Relaxed structures from a DFT study of one Ta atom on free-standing monolayer 1H-TaS2 with one S vacancy in the upper face

They can include metastable forms and reference structures, such as a clean host or a free molecule. Learned potentials proposed many of the starting structures, and made any amorphous part.

A slab (S31Ta17, net moment 2 μB), relaxed in rev-vdW-DF2:
48
Lattice="13.3021 0 0 -6.6511 11.52 0 0 0 17" pbc="T T F"
S 13.25 0.03 6.649
S 9.946 0.019 6.808
S 11.607 2.897 6.808
S 1.68 2.955 6.809
S -4.963 8.63 6.849
S 4.932 8.587 6.809
S -3.305 11.503 6.848
S 6.647 0.01 6.902
S 4.979 2.893 6.922
S 8.295 2.891 6.879
S -0.003 5.776 6.894
S 3.337 5.753 6.942
S 6.635 5.761 6.922
S 9.966 5.758 6.902
S -1.671 8.644 6.891
S 1.647 8.633 6.894
Ta 1.585 0.932 8.229
Ta 6.636 9.682 8.229
Ta 11.629 0.966 8.307
Ta 5.001 0.965 8.45
Ta 8.335 0.988 8.448
Ta -0.029 3.786 8.391
Ta 9.962 3.808 8.448
Ta 8.315 6.705 8.45
Ta -3.316 9.595 8.445
Ta 3.357 9.652 8.391
Ta 3.284 3.802 8.479
Ta 6.689 3.818 8.49
Ta -1.665 6.732 8.46
Ta 1.642 6.731 8.478
Ta 5 6.774 8.478
Ta -0.012 9.596 8.46
S 3.278 0.043 10.045
S 6.663 0.012 10.01
S 10.06 0.015 9.962
S 1.569 2.749 9.964
S 11.668 2.801 9.962
S 4.973 2.879 10.03
S 8.327 2.872 10.046
S -0.007 5.711 10.002
S 9.972 5.744 10.01
S 3.333 5.755 10.031
S 6.644 5.774 10.031
S -1.695 8.658 10.032
S 1.701 8.669 10.001
S 8.252 8.66 10.045
S 5.054 8.786 9.963
Ta -5.654 10.944 10.351

A slab (S31Ta17, net moment 2 μB), relaxed in rev-vdW-DF2:
48
Lattice="13.3021 0 0 -6.6511 11.52 0 0 0 17" pbc="T T F"
S 0.023 0.014 6.647
S 3.332 0.01 6.82
S -1.701 2.949 6.809
S 1.674 2.877 6.817
S 8.343 8.576 6.816
S 4.971 2.884 6.886
S 8.294 2.89 6.92
S 3.319 5.747 6.902
S 9.943 5.741 6.942
S -0.012 5.766 6.902
S 6.635 5.753 6.934
S -1.662 8.625 6.896
S 1.649 8.628 6.896
S 4.95 8.621 6.859
S -0.024 11.517 6.898
S 3.272 11.491 6.851
Ta 11.691 0.923 8.221
Ta 6.653 9.679 8.246
Ta 1.639 0.939 8.318
Ta 8.271 0.965 8.446
Ta 0.016 3.777 8.395
Ta -3.375 9.631 8.395
Ta 3.305 9.58 8.45
Ta 4.96 0.981 8.452
Ta 3.306 3.808 8.459
Ta 6.591 3.804 8.493
Ta 9.998 3.786 8.478
Ta -1.668 6.718 8.477
Ta 1.666 6.719 8.466
Ta 4.956 6.703 8.462
Ta 8.291 6.755 8.482
Ta -0.001 9.594 8.46
S 3.224 0.002 9.962
S 9.991 0.04 10.037
S 11.713 2.733 9.964
S 1.611 2.784 9.972
S 8.305 2.872 10.031
S -0.014 5.701 10
S 3.308 5.733 10.03
S 9.951 5.74 10.034
S 6.632 5.764 10.032
S 1.673 8.647 10.035
S -1.713 8.659 10.001
S 8.234 8.766 9.967
S -0.033 11.519 10.015
S 4.945 2.864 10.052
S 5.04 8.663 10.057
Ta 5.621 10.963 10.353

A slab (S31Ta17, net moment 2 μB), relaxed in rev-vdW-DF2:
48
Lattice="13.3021 0 0 -6.6511 11.52 0 0 0 17" pbc="T T F"
Ta 1.508 0.864 6.417
S 1.642 3.045 7.219
S -3.184 11.42 7.214
S 8.284 8.632 7.347
S 6.645 0.003 7.422
S 4.968 2.875 7.399
S 8.277 2.881 7.396
S 11.611 2.867 7.354
S 6.628 5.741 7.398
S 9.916 5.731 7.412
S -0.052 5.765 7.381
S 3.321 5.758 7.424
S -1.687 8.602 7.365
S 1.644 8.641 7.427
S 4.934 8.612 7.372
S 3.261 11.498 7.379
S 6.527 11.459 7.775
Ta -0.039 3.861 8.947
Ta -1.714 6.713 8.944
Ta -3.328 9.556 8.944
Ta 4.921 0.95 8.966
Ta 8.309 0.994 8.974
Ta 11.413 1.041 8.987
Ta 1.886 1.088 8.992
Ta 3.274 3.788 8.964
Ta 6.619 3.83 8.964
Ta 9.954 3.788 8.966
Ta 1.609 6.682 8.961
Ta 5.006 6.72 8.973
Ta 8.257 6.743 8.965
Ta 6.607 9.371 8.985
Ta -0.078 9.577 8.959
Ta 3.322 9.593 8.983
S 1.54 2.878 10.549
S 4.946 2.863 10.522
S 8.273 2.888 10.539
S -0.06 5.739 10.52
S 3.3 5.734 10.503
S 6.632 5.734 10.534
S 9.929 5.741 10.502
S -1.716 8.613 10.533
S 1.627 8.633 10.512
S -3.384 11.424 10.546
S -0.037 11.516 10.505
S 11.647 2.862 10.564
S 4.948 8.629 10.583
S -5.006 8.669 10.567
S 3.284 11.497 10.58

A slab (S31Ta17, net moment 2 μB), relaxed in rev-vdW-DF2:
48
Lattice="13.3021 0 0 -6.6511 11.52 0 0 0 17" pbc="T T F"
Ta -0.015 1.67 6.565
S 1.8 3.04 7.011
S 11.488 3.051 7.019
S -0.004 5.809 7.135
S -3.343 11.511 7.113
S 3.342 11.517 7.116
S 6.652 0.027 7.197
S 5.028 2.881 7.21
S 8.269 2.878 7.208
S 3.371 5.785 7.217
S 6.651 5.755 7.191
S 9.928 5.788 7.215
S -1.688 8.644 7.201
S 1.685 8.646 7.209
S 4.984 8.585 7.233
S 8.318 8.58 7.233
S 6.651 11.276 7.79
Ta 4.938 0.946 8.744
Ta 8.357 0.947 8.747
Ta 1.825 1.128 8.709
Ta 11.477 1.131 8.714
Ta -0.002 3.916 8.663
Ta -0.013 9.609 8.742
Ta 3.375 3.852 8.764
Ta 6.652 3.9 8.789
Ta 9.911 3.86 8.766
Ta -1.669 6.695 8.754
Ta 1.663 6.685 8.754
Ta 5.052 6.67 8.816
Ta 8.25 6.667 8.818
Ta -3.334 9.631 8.764
Ta 3.338 9.633 8.761
Ta 6.656 9.247 8.914
S 6.651 0.023 10.291
S -1.643 2.911 10.285
S 1.629 2.904 10.286
S 4.986 2.854 10.321
S 8.311 2.852 10.326
S -0.005 5.735 10.3
S 3.313 5.748 10.338
S -3.314 5.752 10.342
S -1.66 8.637 10.306
S 1.659 8.639 10.296
S -3.4 11.508 10.329
S 3.4 11.508 10.329
S 6.649 5.723 10.427
S -4.907 8.619 10.435
S 4.907 8.617 10.43

A slab (S31Ta17, net moment 2 μB), relaxed in rev-vdW-DF2:
48
Lattice="13.3021 0 0 -6.6511 11.52 0 0 0 17" pbc="T T F"
Ta 5.196 10.697 6.566
S 9.75 0.044 7.016
S 4.915 8.439 7.008
S -1.655 2.865 7.113
S 1.615 8.616 7.131
S -4.992 8.658 7.111
S 3.375 0.024 7.231
S 6.599 0.026 7.211
S 1.704 2.908 7.231
S 4.989 2.88 7.188
S 8.29 2.918 7.204
S 0.003 5.735 7.205
S 3.324 5.706 7.212
S 6.668 5.723 7.206
S 9.95 5.743 7.194
S -1.682 8.658 7.198
S 0.207 0.119 7.8
Ta 11.403 1.014 8.714
Ta 10.007 3.807 8.744
Ta -1.68 6.723 8.738
Ta 1.69 6.735 8.75
Ta 8.298 6.769 8.741
Ta 6.584 9.369 8.709
Ta 0.016 9.616 8.75
Ta 3.255 9.561 8.659
Ta 4.999 1.04 8.815
Ta 8.26 1.005 8.762
Ta -0.026 3.812 8.758
Ta 3.397 3.808 8.812
Ta 6.596 3.807 8.785
Ta 5 6.669 8.76
Ta -3.359 9.589 8.761
Ta 1.972 1.132 8.915
S -1.618 2.821 10.327
S 8.334 2.894 10.323
S 9.953 5.746 10.288
S -0.004 5.762 10.292
S 3.327 5.775 10.334
S 6.669 5.773 10.317
S -1.661 8.637 10.302
S -5.017 8.707 10.328
S 1.679 8.655 10.296
S 4.946 8.653 10.284
S 0.01 11.512 10.338
S 3.304 11.484 10.284
S 5.016 2.898 10.423
S 1.639 2.962 10.428
S -3.268 11.457 10.434

A slab (S31Ta17, net moment 2 μB), relaxed in rev-vdW-DF2:
48
Lattice="13.3021 0 0 -6.6511 11.52 0 0 0 17" pbc="T T F"
Ta 5.001 10.576 6.491
S 9.734 0.14 7.097
S 4.991 8.369 7.089
S 0.197 0.114 7.239
S -1.677 2.919 7.166
S -4.961 8.611 7.163
S 1.628 8.62 7.2
S 3.36 0.039 7.299
S 6.592 0.037 7.297
S 1.714 2.889 7.293
S 4.974 2.878 7.316
S 8.273 2.921 7.31
S 3.333 5.696 7.293
S 6.662 5.712 7.316
S 9.952 5.745 7.267
S 0.01 5.764 7.277
S -1.653 8.653 7.271
Ta 11.594 0.998 8.662
Ta 6.667 9.541 8.66
Ta 3.3 9.582 8.712
Ta -0.01 3.806 8.803
Ta 9.996 3.822 8.829
Ta -1.691 6.717 8.819
Ta 1.709 6.726 8.819
Ta 8.311 6.748 8.83
Ta -3.361 9.603 8.807
Ta 0.028 9.628 8.82
Ta 1.704 0.982 8.866
Ta 4.995 1.017 8.91
Ta 8.242 1.001 8.869
Ta 3.355 3.823 8.908
Ta 6.602 3.807 8.913
Ta 4.985 6.656 8.872
S 11.686 2.786 10.341
S 5.017 8.726 10.27
S 8.253 8.73 10.344
S 3.405 11.506 10.265
S 1.616 2.852 10.428
S 8.348 2.886 10.432
S 0.007 5.756 10.357
S 3.314 5.778 10.443
S 6.669 5.791 10.43
S 9.966 5.754 10.39
S -1.66 8.653 10.367
S 1.705 8.664 10.35
S -3.375 11.494 10.426
S 0.005 11.499 10.44
S 4.974 2.881 10.509

A slab (S31Ta17, net moment 2 μB), relaxed in rev-vdW-DF2:
48
Lattice="13.3021 0 0 -6.6511 11.52 0 0 0 17" pbc="T T F"
S 1.689 3.146 6.728
S -1.704 3.065 6.808
S -3.216 11.365 6.828
S 3.227 11.4 6.864
S 6.645 0.015 7.04
S 5.044 2.87 7.012
S 8.3 2.881 7.036
S 6.666 5.744 7.026
S -0.014 5.829 6.973
S 3.376 5.822 7.019
S -1.661 8.612 7.038
S 1.64 8.636 7.036
S 9.94 5.779 7.056
S 4.997 8.598 7.061
S 8.324 8.579 7.075
S 6.674 11.389 7.754
Ta 1.958 1.26 8.064
Ta 11.399 1.192 8.196
Ta -0.001 3.908 8.461
Ta 3.39 3.875 8.521
Ta 4.933 0.95 8.567
Ta 8.334 0.956 8.568
Ta 6.66 3.873 8.62
Ta 9.958 3.851 8.584
Ta -1.668 6.686 8.601
Ta 1.663 6.69 8.575
Ta 5.046 6.665 8.637
Ta -3.303 9.597 8.591
Ta -0.034 9.606 8.594
Ta 3.312 9.592 8.568
Ta 8.278 6.649 8.661
Ta 6.668 9.244 8.759
S 3.036 0.042 10.034
S 10.141 0.01 10.05
Ta 0.138 1.032 10.005
S 1.648 2.895 10.044
S 6.637 0.02 10.135
S -1.558 2.804 10.121
S 4.97 2.85 10.129
S 0.01 5.708 10.128
S 3.319 5.738 10.148
S 1.663 8.638 10.134
S 8.334 2.838 10.153
S -3.303 5.721 10.187
S 6.65 5.712 10.244
S -1.673 8.633 10.166
S -4.911 8.619 10.272
S 4.911 8.633 10.254

A slab (S31Ta17, net moment 2 μB), relaxed in rev-vdW-DF2:
48
Lattice="13.3021 0 0 -6.6511 11.52 0 0 0 17" pbc="T T F"
S -3.444 10.752 6.138
S 8.143 8.414 7.032
S 4.799 8.524 7.205
S -1.51 8.562 7.183
S 11.57 2.97 7.334
S -0.007 5.721 7.348
S 9.912 5.714 7.317
S 9.87 0.05 7.366
S 1.672 2.823 7.445
S 8.227 2.89 7.441
S 3.285 5.666 7.441
S 6.565 5.655 7.375
S 1.63 8.623 7.351
Ta 3.368 1.03 7.525
S 6.504 0.078 7.598
S 4.93 2.873 7.574
S 6.552 11.484 7.83
Ta -3.392 9.492 8.359
Ta 6.552 9.274 8.636
Ta -1.724 6.689 8.833
Ta 8.241 6.715 8.843
Ta 11.443 1.168 8.909
Ta 1.618 6.703 8.943
Ta 4.976 6.694 8.938
Ta 0.007 9.572 8.927
Ta 3.29 9.625 8.882
Ta 8.308 1.038 9.05
Ta -0.071 3.883 8.981
Ta 9.905 3.85 8.954
Ta 3.25 3.907 9.135
Ta 6.667 3.884 9.072
Ta 1.356 1.222 9.273
Ta 5.287 1.25 9.528
S -3.34 11.439 9.811
S -4.981 8.784 10.208
S -1.834 8.727 10.253
S 9.922 5.852 10.441
S 5.001 8.728 10.411
S -0.101 5.841 10.488
S 6.657 5.859 10.532
S 1.662 8.644 10.482
S 3.397 11.509 10.518
S 8.333 2.945 10.618
S 11.584 2.958 10.559
S 3.289 5.864 10.57
S 1.537 3.042 10.743
S 0.15 11.391 10.722
S 4.964 3.135 10.862

A slab (S31Ta17, net moment 2 μB), relaxed in rev-vdW-DF2:
48
Lattice="13.3021 0 0 -6.6511 11.52 0 0 0 17" pbc="T T F"
S -3.497 10.772 6.152
S 8.101 8.464 7.056
S -1.521 8.584 7.165
S 4.825 8.608 7.234
S -0.012 5.724 7.33
S 6.574 5.654 7.312
S 9.924 5.707 7.292
S 1.656 8.648 7.345
S 10.008 0.052 7.447
S 8.272 2.875 7.421
S 11.63 2.89 7.397
S 3.275 5.692 7.384
Ta 3.296 1.062 7.519
S 1.602 2.806 7.486
S 4.918 2.85 7.478
S 6.565 0.078 7.556
Ta -3.411 9.51 8.35
Ta -1.726 6.696 8.81
Ta 8.227 6.695 8.81
Ta 6.543 9.23 8.766
Ta 9.948 3.847 8.947
Ta 1.617 6.709 8.916
Ta 4.982 6.685 8.886
Ta 0.016 9.577 8.906
Ta 3.288 9.615 8.932
Ta 8.328 1.033 9.038
Ta -0.091 3.928 9.01
Ta 6.649 3.874 9
Ta 11.448 1.174 9.108
Ta 3.288 3.945 9.082
Ta 5.276 1.232 9.439
Ta 1.403 1.405 9.487
S -3.367 11.467 9.786
S 6.513 11.279 10.001
S -4.923 8.689 10.237
S -1.836 8.741 10.226
S 9.915 5.853 10.414
S 6.658 5.821 10.485
S -0.106 5.883 10.486
S 3.307 5.881 10.527
S 1.634 8.633 10.484
S 4.953 8.599 10.47
S 8.308 2.952 10.572
S 11.554 3.023 10.65
S 3.296 11.498 10.601
S 0.117 11.395 10.683
S 4.987 3.127 10.784
S 1.646 3.223 10.847

A slab (S31Ta17, net moment 2 μB), relaxed in rev-vdW-DF2:
48
Lattice="13.3021 0 0 -6.6511 11.52 0 0 0 17" pbc="T T F"
S 8.243 8.367 6.622
S -1.654 8.671 6.708
S 0.023 5.697 6.808
S 6.61 5.684 6.834
S 9.994 5.684 6.779
S 1.643 8.639 6.805
S 4.956 8.639 6.764
S 9.968 0.056 6.856
S -1.621 2.824 6.862
S 8.286 2.878 6.889
S 3.335 5.697 6.886
S -5.234 11.161 6.905
S 6.307 0.095 7.031
S 1.811 2.796 6.962
S 4.983 2.885 7.072
Ta 3.505 0.954 7.179
Ta -3.448 9.484 8.098
Ta 6.63 9.566 8.242
Ta -1.665 6.688 8.301
Ta 8.309 6.66 8.327
Ta 0.02 3.827 8.447
Ta 9.987 3.816 8.397
Ta 1.652 6.706 8.377
Ta 5.006 6.714 8.392
Ta 0.002 9.59 8.37
Ta 3.319 9.649 8.359
Ta 8.273 0.993 8.453
Ta 11.597 1.007 8.482
Ta 6.705 3.88 8.521
Ta 3.312 3.935 8.608
Ta 1.383 1.19 8.919
Ta 5.376 1.319 9.112
S -3.267 11.511 9.505
S 8.298 8.645 9.801
S -1.772 8.68 9.799
S -3.303 5.788 9.912
S -0.059 5.819 9.93
S 1.665 8.631 9.918
S 5.004 8.676 9.885
S 9.961 0.018 9.982
S -1.667 2.91 10.014
S 8.383 2.898 10.029
S 3.322 5.907 10.022
S 6.683 5.865 9.989
S 6.513 11.338 10.055
S 0.163 11.33 10.2
S 1.633 3.093 10.274
S 5.008 3.225 10.378

A slab (S31Ta17, net moment 2 μB), relaxed in rev-vdW-DF2:
48
Lattice="13.3021 0 0 -6.6511 11.52 0 0 0 17" pbc="T T F"
S -4.91 8.62 6.728
S 4.912 8.633 6.744
S 8.337 2.838 6.846
S -3.302 5.723 6.813
S 3.32 5.736 6.849
S 6.651 5.713 6.753
S -1.672 8.632 6.834
S 6.638 0.021 6.863
S -1.564 2.806 6.886
S 4.97 2.849 6.87
S 0.01 5.706 6.872
S 1.664 8.637 6.864
S 3.036 0.042 6.966
S 10.15 0.011 6.953
Ta 0.123 1.032 7.001
S 1.644 2.89 6.955
Ta 6.667 9.246 8.241
Ta 8.278 6.649 8.338
Ta 4.933 0.947 8.432
Ta 8.337 0.954 8.429
Ta 6.662 3.874 8.378
Ta 9.957 3.855 8.419
Ta -1.666 6.684 8.399
Ta 1.666 6.69 8.422
Ta 5.047 6.664 8.36
Ta -3.301 9.598 8.409
Ta -0.031 9.607 8.405
Ta 3.312 9.592 8.431
Ta -0.002 3.909 8.542
Ta 3.389 3.875 8.477
Ta 11.396 1.196 8.819
Ta 1.955 1.259 8.935
S 6.672 11.39 9.25
S 9.94 5.783 9.945
S 4.998 8.597 9.937
S 8.325 8.58 9.923
S 6.646 0.016 9.959
S 5.044 2.87 9.985
S 8.3 2.88 9.963
S 6.666 5.745 9.974
S -0.011 5.832 10.027
S 3.377 5.821 9.979
S -1.659 8.612 9.961
S 1.641 8.634 9.962
S 3.225 11.396 10.138
S -1.705 3.072 10.199
S -3.217 11.365 10.172
S 1.692 3.145 10.272

A slab (S31Ta17, net moment 2 μB), relaxed in rev-vdW-DF2:
48
Lattice="13.3021 0 0 -6.6511 11.52 0 0 0 17" pbc="T T F"
S -1.667 3.218 6.612
S 1.722 3.12 6.704
S 3.177 11.333 6.802
S 5.005 2.912 6.96
S 8.267 2.897 6.958
S -3.339 5.855 7.001
S 0.03 5.907 6.967
S -3.151 11.324 6.994
S 0.039 11.513 7.003
S 3.412 5.83 7.052
S 6.65 5.779 7.094
S 1.695 8.629 7.066
S -1.654 8.667 7.103
S -4.965 8.63 7.194
S 5.132 8.683 7.205
S 6.606 11.503 7.485
Ta 11.276 1.315 7.889
Ta 1.938 1.209 8.045
Ta 0.024 3.93 8.375
Ta 5.087 1.032 8.505
Ta 8.347 0.996 8.533
Ta 3.332 3.858 8.535
Ta 9.94 3.878 8.47
Ta 6.65 3.786 8.599
Ta -1.658 6.706 8.598
Ta 1.698 6.713 8.614
Ta 0.041 9.618 8.63
Ta 3.35 9.582 8.625
Ta 5.009 6.689 8.698
Ta 8.344 6.653 8.672
Ta -3.291 9.495 8.757
Ta 6.809 9.49 8.922
Ta -0.142 0.96 9.803
S -1.64 2.877 9.924
S 10.338 0.088 9.955
S 1.543 2.796 10.005
S 6.677 0.033 10.136
S 4.948 2.824 10.14
S 8.363 2.873 10.105
S 0.017 5.689 10.1
S -4.663 11.178 10.065
S -3.257 5.67 10.16
S 3.321 5.697 10.191
S 6.656 5.672 10.21
S -1.604 8.62 10.24
S 1.708 8.635 10.196
S 5.006 8.664 10.293
S 8.405 8.357 10.388

A slab (S31Ta17, net moment 2 μB), relaxed in rev-vdW-DF2:
48
Lattice="13.3021 0 0 -6.6511 11.52 0 0 0 17" pbc="T T F"
S 5.008 3.224 6.622
S 1.633 3.093 6.725
S 0.162 11.331 6.801
S 6.514 11.339 6.941
S 9.961 0.018 7.018
S -1.667 2.908 6.986
S 8.383 2.897 6.972
S 3.322 5.906 6.978
S 6.683 5.865 7.012
S -3.303 5.787 7.086
S -0.059 5.82 7.07
S 1.665 8.631 7.083
S 5.004 8.676 7.115
S 8.296 8.645 7.201
S -1.772 8.68 7.201
S -3.269 11.511 7.5
Ta 5.374 1.319 7.891
Ta 1.38 1.192 8.081
Ta 3.312 3.934 8.392
Ta 8.272 0.992 8.547
Ta 11.597 1.004 8.519
Ta 6.706 3.88 8.48
Ta 0.019 3.828 8.553
Ta 9.988 3.817 8.602
Ta 1.652 6.705 8.622
Ta 5.006 6.715 8.608
Ta 0.002 9.59 8.63
Ta 3.32 9.65 8.641
Ta -1.667 6.687 8.699
Ta 8.31 6.66 8.673
Ta 6.629 9.572 8.758
Ta -3.448 9.481 8.903
Ta 3.502 0.958 9.824
S 4.984 2.886 9.93
S 6.307 0.094 9.971
S 1.809 2.798 10.039
S 9.968 0.057 10.145
S -1.621 2.823 10.138
S 8.287 2.878 10.11
S 3.335 5.697 10.114
S -5.233 11.161 10.096
S 0.022 5.698 10.192
S 6.61 5.684 10.165
S 9.994 5.683 10.221
S 1.644 8.638 10.195
S 4.957 8.639 10.236
S -1.654 8.67 10.292
S 8.241 8.366 10.378

A slab (S31Ta17, net moment 2 μB), relaxed in rev-vdW-DF2:
48
Lattice="13.3021 0 0 -6.6511 11.52 0 0 0 17" pbc="T T F"
S 4.987 3.127 6.216
S 1.645 3.223 6.152
S 11.554 3.024 6.35
S 0.116 11.395 6.317
S 8.308 2.952 6.428
S 3.295 11.498 6.398
S 6.658 5.821 6.514
S -0.106 5.883 6.513
S 3.307 5.881 6.473
S 1.634 8.633 6.516
S 4.952 8.599 6.53
S 9.914 5.854 6.586
S -4.923 8.689 6.764
S -1.836 8.741 6.775
S 6.514 11.279 6.999
S -3.368 11.466 7.214
Ta 1.403 1.405 7.513
Ta 5.275 1.232 7.561
Ta 11.448 1.174 7.89
Ta 3.287 3.945 7.918
Ta 8.328 1.032 7.962
Ta -0.091 3.928 7.99
Ta 6.649 3.874 8
Ta 9.948 3.847 8.052
Ta 1.616 6.709 8.084
Ta 4.982 6.684 8.114
Ta 0.017 9.576 8.094
Ta 3.287 9.614 8.067
Ta -1.726 6.696 8.19
Ta 8.226 6.695 8.19
Ta 6.542 9.23 8.234
Ta -3.412 9.509 8.651
S 6.564 0.078 9.444
Ta 3.296 1.062 9.48
S 1.602 2.806 9.514
S 4.918 2.85 9.522
S 10.007 0.052 9.552
S 8.272 2.875 9.578
S 11.63 2.889 9.601
S 3.274 5.692 9.616
S -0.012 5.723 9.67
S 6.574 5.654 9.688
S 9.924 5.707 9.708
S 1.655 8.647 9.656
S -1.522 8.584 9.836
S 4.824 8.608 9.766
S 8.1 8.465 9.944
S -3.498 10.773 10.848

A slab (S31Ta17, net moment 2 μB), relaxed in rev-vdW-DF2:
48
Lattice="13.3021 0 0 -6.6511 11.52 0 0 0 17" pbc="T T F"
S 4.964 3.135 6.138
S 1.537 3.044 6.257
S 0.151 11.392 6.277
S 8.334 2.944 6.383
S 11.585 2.956 6.442
S 3.289 5.864 6.429
S -0.101 5.841 6.512
S 6.657 5.859 6.468
S 1.662 8.644 6.517
S 3.398 11.51 6.483
S 9.921 5.852 6.558
S 5.001 8.728 6.589
S -1.834 8.728 6.748
S -4.981 8.784 6.794
S -3.342 11.44 7.189
Ta 5.287 1.25 7.472
Ta 1.355 1.224 7.726
Ta 8.308 1.037 7.95
Ta 3.25 3.908 7.865
Ta 6.666 3.884 7.928
Ta -0.072 3.884 8.02
Ta 9.906 3.851 8.046
Ta 11.443 1.168 8.094
Ta 1.619 6.703 8.057
Ta 4.976 6.693 8.062
Ta 0.007 9.573 8.072
Ta 3.29 9.626 8.118
Ta -1.725 6.688 8.166
Ta 8.241 6.715 8.157
Ta 6.551 9.273 8.364
Ta -3.392 9.493 8.643
S 6.554 11.484 9.171
S 6.504 0.079 9.402
S 4.93 2.873 9.426
Ta 3.366 1.031 9.473
S 9.869 0.049 9.634
S 1.672 2.825 9.554
S 8.227 2.89 9.558
S 3.285 5.666 9.559
S 6.565 5.655 9.625
S 1.63 8.623 9.649
S 11.569 2.971 9.667
S -0.007 5.723 9.652
S 9.911 5.715 9.683
S 4.798 8.524 9.795
S -1.509 8.561 9.817
S 8.143 8.414 9.968
S -3.442 10.754 10.862

A slab (S31Ta17, net moment 2 μB), relaxed in rev-vdW-DF2:
48
Lattice="13.3021 0 0 -6.6511 11.52 0 0 0 17" pbc="T T F"
Ta -5.214 10.682 6.564
S 3.525 0.047 7.022
S 8.365 8.43 7.022
S 1.628 2.873 7.12
S -1.639 8.618 7.14
S 4.969 8.66 7.12
S 6.679 0.035 7.218
S 9.906 0.028 7.238
S 4.991 2.918 7.213
S 8.289 2.885 7.2
S 11.572 2.914 7.238
S -0.029 5.74 7.211
S 3.332 5.748 7.198
S 6.612 5.726 7.213
S 9.953 5.705 7.218
S 1.657 8.662 7.211
S 13.075 0.123 7.776
Ta 1.868 1.018 8.715
Ta 3.27 3.81 8.748
Ta 1.654 6.716 8.746
Ta 4.979 6.77 8.748
Ta 6.696 9.381 8.715
Ta -3.283 9.567 8.669
Ta 5.01 0.998 8.77
Ta 8.285 1.047 8.822
Ta 0.002 3.815 8.766
Ta 6.67 3.82 8.796
Ta 9.879 3.808 8.822
Ta -1.719 6.733 8.757
Ta 8.284 6.668 8.77
Ta -0.047 9.629 8.757
Ta 3.341 9.598 8.766
Ta 11.322 1.135 8.916
S 6.615 0 10.347
S 1.599 2.825 10.331
S 4.944 2.894 10.33
S 3.329 5.749 10.296
S -0.023 5.767 10.301
S 6.609 5.778 10.33
S 9.95 5.778 10.347
S 1.637 8.643 10.301
S -4.973 8.655 10.292
S -1.703 8.654 10.303
S 4.996 8.71 10.331
S -3.338 11.486 10.292
S 8.263 2.901 10.429
S -1.663 2.962 10.436
S 3.247 11.466 10.436

A slab (S31Ta17, net moment 2 μB), relaxed in rev-vdW-DF2:
48
Lattice="13.3021 0 0 -6.6511 11.52 0 0 0 17" pbc="T T F"
S -1.582 3.204 6.577
S 4.931 3.205 6.571
S 0.142 11.292 6.559
S 3.201 11.291 6.563
S 8.333 2.972 6.74
S -3.316 5.859 6.91
S 0.033 5.871 6.906
S 3.316 5.871 6.905
S 6.663 5.861 6.911
S 1.675 8.574 6.892
S -1.786 8.68 7.079
S 5.131 8.683 7.082
S -4.977 8.701 7.189
S -3.228 11.432 7.387
S 6.573 11.435 7.387
S 1.675 2.307 7.536
Ta 5.383 1.233 7.717
Ta 11.263 1.23 7.72
Ta 8.317 1.013 8.223
Ta 6.667 3.859 8.353
Ta 9.999 3.875 8.36
Ta 0.041 9.569 8.423
Ta 3.301 9.572 8.426
Ta 0.079 4.059 8.463
Ta 3.264 4.056 8.457
Ta -1.678 6.696 8.543
Ta 1.674 6.727 8.545
Ta 5.03 6.699 8.543
Ta 8.32 6.66 8.574
Ta -3.382 9.472 8.884
Ta 6.729 9.469 8.886
Ta 0.293 1.193 9.361
Ta 3.059 1.194 9.361
S 6.557 0.088 9.724
S 10.086 0.091 9.726
S -1.559 2.707 9.792
S 4.907 2.713 9.791
S 8.328 2.831 9.876
S 6.622 5.624 10.065
S 10.026 5.627 10.07
S -0.014 5.789 10.12
S 3.361 5.787 10.116
S 1.672 8.711 10.05
S -1.565 8.684 10.19
S 4.909 8.687 10.193
S 1.674 3.073 10.346
S 8.324 8.212 10.367
S -4.976 11.014 10.441
